Relaxed surfaces of PdPt2Au21Ag12 (P-1)

Miller indices refer to the conventional cell with roughly a = 15.1 Å, b = 5.8 Å, c = 7.6 Å, alpha = 101.5°, beta = 108.6°, gamma = 90.7°. A slab's termination, or an adsorbate's site, needn't be the most stable one. Unless it was free, the lattice is the bulk crystal's, which may come from another functional.

A (100) slab (12 Ag, 21 Au, 1 Pd and 2 Pt atoms), relaxed in RPBE with the first 12 atoms held:
36
Lattice="5.9191 0 0 -1.5402 7.6802 0 0 0 26.4677" pbc="T T F"
Au -0.115 1.833 12.047
Au 2.872 1.837 12.049
Ag 1.355 4.396 12.045
Au 4.309 4.403 12.005
Ag -0.14 6.949 12.031
Au 2.823 6.956 12.076
Pt 4.331 1 14.446
Au -0.141 3.562 14.433
Ag 2.83 3.559 14.449
Ag 4.287 6.124 14.446
Au 1.372 0.996 14.459
Au 1.343 6.116 14.454
Ag 1.389 0.969 7.153
Au 4.365 0.958 7.238
Ag 1.36 6.06 7.159
Au 4.296 6.098 7.183
Au -0.121 3.517 7.29
Au 2.875 3.5 7.271
Au 2.877 0.108 9.62
Ag 5.833 0.12 9.63
Au -0.121 5.241 9.629
Ag 2.833 5.24 9.646
Au 1.38 2.653 9.673
Pd 4.332 2.66 9.67
Au 2.853 0.184 16.811
Au 5.793 0.182 16.812
Au 4.299 2.729 16.843
Ag -0.15 5.275 16.846
Ag 1.345 2.731 16.908
Au 2.826 5.234 16.867
Pt 2.785 7.001 19.074
Au -0.182 7.006 19.23
Au -0.158 1.863 19.297
Ag 2.827 1.85 19.348
Au 1.327 4.477 19.321
Ag 4.288 4.457 19.335

A (100) slab with CO added as an adsorbate (12 Ag, 21 Au, 1 C, 1 O, 1 Pd and 2 Pt atoms), relaxed in RPBE with the first 24 atoms held:
38
Lattice="5.9191 0 0 -1.5402 7.6802 0 0 0 26.4677" pbc="T T F"
Ag 1.389 0.969 5.903
Ag 1.36 6.06 5.909
Au 4.296 6.098 5.933
Au 4.365 0.958 5.988
Au -0.121 3.517 6.04
Au 2.875 3.5 6.021
Au 2.877 0.108 8.37
Ag 5.833 0.12 8.38
Au 1.38 2.653 8.423
Pd 4.332 2.66 8.42
Au -0.121 5.241 8.379
Ag 2.833 5.24 8.396
Au -0.115 1.833 10.797
Au 2.872 1.837 10.799
Ag 1.355 4.396 10.795
Au 4.309 4.403 10.755
Ag -0.14 6.949 10.781
Au 2.823 6.956 10.826
Au 1.372 0.996 13.209
Pt 4.331 1 13.196
Au -0.141 3.562 13.183
Ag 2.83 3.559 13.199
Au 1.343 6.116 13.204
Ag 4.287 6.124 13.196
Au 2.894 0.15 15.601
Au 5.775 0.165 15.575
Ag 1.356 2.718 15.614
Au 4.285 2.73 15.571
Ag -0.151 5.27 15.581
Au 2.827 5.278 15.665
Au -0.188 6.992 17.937
Au -0.128 1.897 18.014
Au 1.288 4.414 18.043
Ag 2.816 1.877 18.058
Ag 4.295 4.412 18.06
Pt 2.765 6.986 18.061
C 2.816 7.006 19.922
O 2.834 7.011 21.081

A (100) slab with CO2H added as an adsorbate (12 Ag, 21 Au, 1 C, 1 H, 2 O, 1 Pd and 2 Pt atoms), relaxed in RPBE with the first 24 atoms held:
40
Lattice="5.9191 0 0 -1.5402 7.6802 0 0 0 26.4677" pbc="T T F"
Ag 1.389 0.969 5.903
Ag 1.36 6.06 5.909
Au 4.296 6.098 5.933
Au 4.365 0.958 5.988
Au -0.121 3.517 6.04
Au 2.875 3.5 6.021
Au 2.877 0.108 8.37
Ag 5.833 0.12 8.38
Au 1.38 2.653 8.423
Pd 4.332 2.66 8.42
Au -0.121 5.241 8.379
Ag 2.833 5.24 8.396
Au -0.115 1.833 10.797
Au 2.872 1.837 10.799
Ag 1.355 4.396 10.795
Au 4.309 4.403 10.755
Ag -0.14 6.949 10.781
Au 2.823 6.956 10.826
Au 1.372 0.996 13.209
Pt 4.331 1 13.196
Au -0.141 3.562 13.183
Ag 2.83 3.559 13.199
Au 1.343 6.116 13.204
Ag 4.287 6.124 13.196
Au 2.89 0.159 15.565
Au 5.779 0.167 15.57
Ag 1.358 2.713 15.633
Au 4.289 2.734 15.589
Ag -0.152 5.267 15.583
Au 2.835 5.263 15.643
Au -0.152 7.015 17.926
Au -0.128 1.875 18.026
Au 1.292 4.435 18.019
Pt 2.795 7.015 18.019
Ag 2.832 1.874 18.085
Ag 4.296 4.433 18.102
C 2.895 6.817 20.009
O 3.46 5.89 20.577
O 3.811 0.13 20.726
H 2.392 7.575 21.673

A (100) slab with CO2H added as an adsorbate (12 Ag, 21 Au, 1 C, 1 H, 2 O, 1 Pd and 2 Pt atoms), relaxed in RPBE with the first 24 atoms held:
40
Lattice="5.9191 0 0 -1.5402 7.6802 0 0 0 26.4677" pbc="T T F"
Ag 1.389 0.969 5.903
Ag 1.36 6.06 5.909
Au 4.296 6.098 5.933
Au 4.365 0.958 5.988
Au -0.121 3.517 6.04
Au 2.875 3.5 6.021
Au 2.877 0.108 8.37
Ag 5.833 0.12 8.38
Au 1.38 2.653 8.423
Pd 4.332 2.66 8.42
Au -0.121 5.241 8.379
Ag 2.833 5.24 8.396
Au -0.115 1.833 10.797
Au 2.872 1.837 10.799
Ag 1.355 4.396 10.795
Au 4.309 4.403 10.755
Ag -0.14 6.949 10.781
Au 2.823 6.956 10.826
Au 1.372 0.996 13.209
Pt 4.331 1 13.196
Au -0.141 3.562 13.183
Ag 2.83 3.559 13.199
Au 1.343 6.116 13.204
Ag 4.287 6.124 13.196
Au 2.901 0.149 15.564
Au 5.785 0.16 15.573
Ag 1.355 2.705 15.625
Au 4.295 2.731 15.59
Ag -0.154 5.265 15.587
Au 2.839 5.255 15.647
Au -0.121 7.011 17.933
Au -0.123 1.844 18.043
Au 1.287 4.41 17.997
Pt 2.81 6.998 18.044
Ag 2.837 1.857 18.054
Ag 4.306 4.392 18.106
C 3.067 6.551 19.989
O 3.623 5.516 20.346
H 3.756 0.49 20.478
O 2.616 7.408 20.939

A (001) slab (12 Ag, 21 Au, 1 Pd and 2 Pt atoms), relaxed in RPBE with the first 12 atoms held:
36
Lattice="5.9191 0 0 0.0368 15.2704 0 0 0 19.2517" pbc="T T F"
Ag 4.422 0.838 9.621
Au 1.451 0.851 9.613
Ag 2.942 3.376 9.632
Au 5.898 3.417 9.61
Au 1.459 5.938 9.624
Ag 4.434 5.928 9.618
Ag 2.954 8.464 9.632
Au 5.91 8.516 9.615
Au 1.473 11.033 9.619
Ag 4.443 11.017 9.622
Ag 2.968 13.563 9.624
Au 5.923 13.602 9.617
Au 4.499 7.629 7.148
Au 1.488 2.565 7.173
Au 4.462 2.574 7.169
Au 2.997 5.113 7.156
Au 1.485 7.623 7.152
Au 3.01 10.134 7.158
Au 1.514 12.682 7.169
Au 4.493 12.69 7.172
Au 3.018 15.257 7.182
Pt 0.036 5.088 7.325
Pt 0.047 10.165 7.328
Pd 0.058 15.257 7.308
Au 2.939 1.667 12.031
Au 2.949 6.752 12.015
Au 2.961 11.845 12.013
Ag 5.878 1.699 12.065
Ag 1.458 4.23 12.082
Au 4.401 4.219 12.061
Ag 5.887 6.791 12.062
Ag 1.469 9.324 12.083
Au 4.412 9.311 12.063
Ag 5.899 11.88 12.076
Ag 1.483 14.415 12.08
Au 4.425 14.4 12.064

A (001) slab with CO added as an adsorbate (12 Ag, 21 Au, 1 C, 1 O, 1 Pd and 2 Pt atoms), relaxed in RPBE with the first 24 atoms held:
38
Lattice="5.9191 0 0 0.0368 15.2704 0 0 0 19.2517" pbc="T T F"
Ag 5.878 1.699 5.937
Ag 1.458 4.23 5.919
Au 4.401 4.219 5.941
Ag 5.887 6.791 5.94
Ag 1.469 9.324 5.919
Au 4.412 9.311 5.939
Ag 5.899 11.88 5.926
Ag 1.483 14.415 5.921
Au 4.425 14.4 5.938
Au 2.939 1.667 5.97
Au 2.949 6.752 5.987
Au 2.961 11.845 5.988
Ag 4.422 0.838 8.381
Au 1.451 0.851 8.388
Ag 2.942 3.376 8.37
Au 5.898 3.417 8.391
Au 1.459 5.938 8.378
Ag 4.434 5.928 8.383
Ag 2.954 8.464 8.37
Au 5.91 8.516 8.387
Au 1.473 11.033 8.382
Ag 4.443 11.017 8.38
Ag 2.968 13.563 8.378
Au 5.923 13.602 8.385
Pd 0.025 0.031 10.697
Pt 0.054 5.054 10.679
Au 2.985 0.033 10.832
Au 1.495 2.562 10.836
Au 1.536 7.539 10.834
Au 4.511 7.528 10.836
Pt 0.145 10.13 10.831
Au 3.07 10.117 10.791
Au 1.542 12.789 10.793
Au 4.489 12.774 10.797
Au 4.482 2.555 10.85
Au 3.009 5.053 10.853
C 0.037 10.226 12.689
O 5.915 10.273 13.844

A (001) slab with CO2H added as an adsorbate (12 Ag, 21 Au, 1 C, 1 H, 2 O, 1 Pd and 2 Pt atoms), relaxed in RPBE with the first 24 atoms held:
40
Lattice="5.9191 0 0 0.0368 15.2704 0 0 0 19.2517" pbc="T T F"
Ag 5.878 1.699 5.937
Ag 1.458 4.23 5.919
Au 4.401 4.219 5.941
Ag 5.887 6.791 5.94
Ag 1.469 9.324 5.919
Au 4.412 9.311 5.939
Ag 5.899 11.88 5.926
Ag 1.483 14.415 5.921
Au 4.425 14.4 5.938
Au 2.939 1.667 5.97
Au 2.949 6.752 5.987
Au 2.961 11.845 5.988
Ag 4.422 0.838 8.381
Au 1.451 0.851 8.388
Ag 2.942 3.376 8.37
Au 5.898 3.417 8.391
Au 1.459 5.938 8.378
Ag 4.434 5.928 8.383
Ag 2.954 8.464 8.37
Au 5.91 8.516 8.387
Au 1.473 11.033 8.382
Ag 4.443 11.017 8.38
Ag 2.968 13.563 8.378
Au 5.923 13.602 8.385
Pt 0.054 10.196 10.67
Pd 0.062 15.247 10.695
Au 1.491 2.54 10.811
Au 4.463 2.517 10.808
Au 2.992 5.113 10.785
Au 1.494 7.671 10.823
Au 4.494 7.677 10.823
Au 3.008 10.172 10.838
Au 1.512 12.704 10.833
Au 4.503 12.694 10.842
Au 3.017 15.238 10.815
Pt 0.058 5.086 10.92
C 5.716 5.114 12.931
H 1.704 5.132 13.136
O 4.614 5.106 13.441
O 0.908 5.133 13.706

A (001) slab with CO2H added as an adsorbate (12 Ag, 21 Au, 1 C, 1 H, 2 O, 1 Pd and 2 Pt atoms), relaxed in RPBE with the first 24 atoms held:
40
Lattice="5.9191 0 0 0.0368 15.2704 0 0 0 19.2517" pbc="T T F"
Au 1.488 2.565 5.923
Au 4.462 2.574 5.919
Au 2.997 5.113 5.906
Au 1.485 7.623 5.902
Au 4.499 7.629 5.898
Au 3.01 10.134 5.908
Au 1.514 12.682 5.919
Au 4.493 12.69 5.922
Au 3.018 15.257 5.932
Pt 0.036 5.088 6.075
Pt 0.047 10.165 6.078
Pd 0.058 15.257 6.058
Ag 4.422 0.838 8.371
Au 1.451 0.851 8.363
Ag 2.942 3.376 8.382
Au 5.898 3.417 8.36
Au 1.459 5.938 8.374
Ag 4.434 5.928 8.368
Ag 2.954 8.464 8.382
Au 5.91 8.516 8.365
Au 1.473 11.033 8.369
Ag 4.443 11.017 8.372
Ag 2.968 13.563 8.374
Au 5.923 13.602 8.367
Ag 5.833 6.796 10.75
Au 2.93 1.638 10.784
Ag 5.868 1.658 10.822
Ag 1.426 4.173 10.805
Au 4.377 4.154 10.76
Ag 1.457 9.35 10.806
Au 4.407 9.373 10.76
Au 2.956 11.867 10.767
Ag 5.898 11.897 10.826
Ag 1.479 14.408 10.835
Au 4.417 14.397 10.811
Au 2.843 6.717 10.917
C 3.321 6.844 12.993
H 1.451 6.857 13.42
O 4.472 6.863 13.383
O 2.304 6.872 13.893
